Relaxed structures: Fm-3m Pd(111) on Im-3m Cr(111)

7 cells of Pd(111) on 3 of Cr(111), with [2-31] along [1-21]; the film is strained by −0.9% and −0.9% in the plane and +1.0% along its normal. The learned potential PET-MAD placed the film on the substrate, for up to three pairs of terminations. DFT then relaxed up to 6 Å on each side of the interface, with the rest of the substrate held and the rest of the film rigid, and the same atoms of each slab alone.

The strained slab of Fm-3m Pd(111) alone (Pd42), relaxed in r2SCAN+rVV10:
42
Lattice="0 7.2279 0 -6.2595 -3.6139 0 0 0 25.6" pbc="T T F"
Pd -5.375 -1.032 7.155
Pd -2.692 -0.514 7.155
Pd -0.009 0.002 7.151
Pd -4.48 1.551 7.156
Pd -1.798 2.067 7.153
Pd -3.585 4.133 7.153
Pd -0.903 4.649 7.153
Pd -5.078 -2.581 9.429
Pd -4.185 0.002 9.432
Pd -1.501 0.519 9.43
Pd -5.974 2.066 9.431
Pd -3.29 2.583 9.431
Pd -0.608 3.1 9.431
Pd -2.397 5.164 9.431
Pd -3.888 -1.546 11.678
Pd -5.676 0.518 11.678
Pd -2.994 1.036 11.678
Pd -0.311 1.552 11.676
Pd -4.783 3.1 11.676
Pd -2.1 3.617 11.678
Pd -1.205 6.199 11.676
Pd -5.377 -1.028 13.924
Pd -2.694 -0.512 13.924
Pd -0.012 0.004 13.924
Pd -4.483 1.553 13.924
Pd -1.8 2.069 13.924
Pd -3.589 4.135 13.924
Pd -0.906 4.651 13.924
Pd -5.077 -2.579 16.172
Pd -4.183 0.002 16.172
Pd -1.5 0.518 16.172
Pd -5.971 2.067 16.172
Pd -3.288 2.584 16.172
Pd -0.606 3.1 16.172
Pd -2.394 5.165 16.172
Pd -3.888 -1.547 18.449
Pd -5.676 0.518 18.449
Pd -2.994 1.034 18.449
Pd -0.311 1.551 18.449
Pd -4.782 3.099 18.449
Pd -2.099 3.616 18.449
Pd -1.205 6.197 18.449
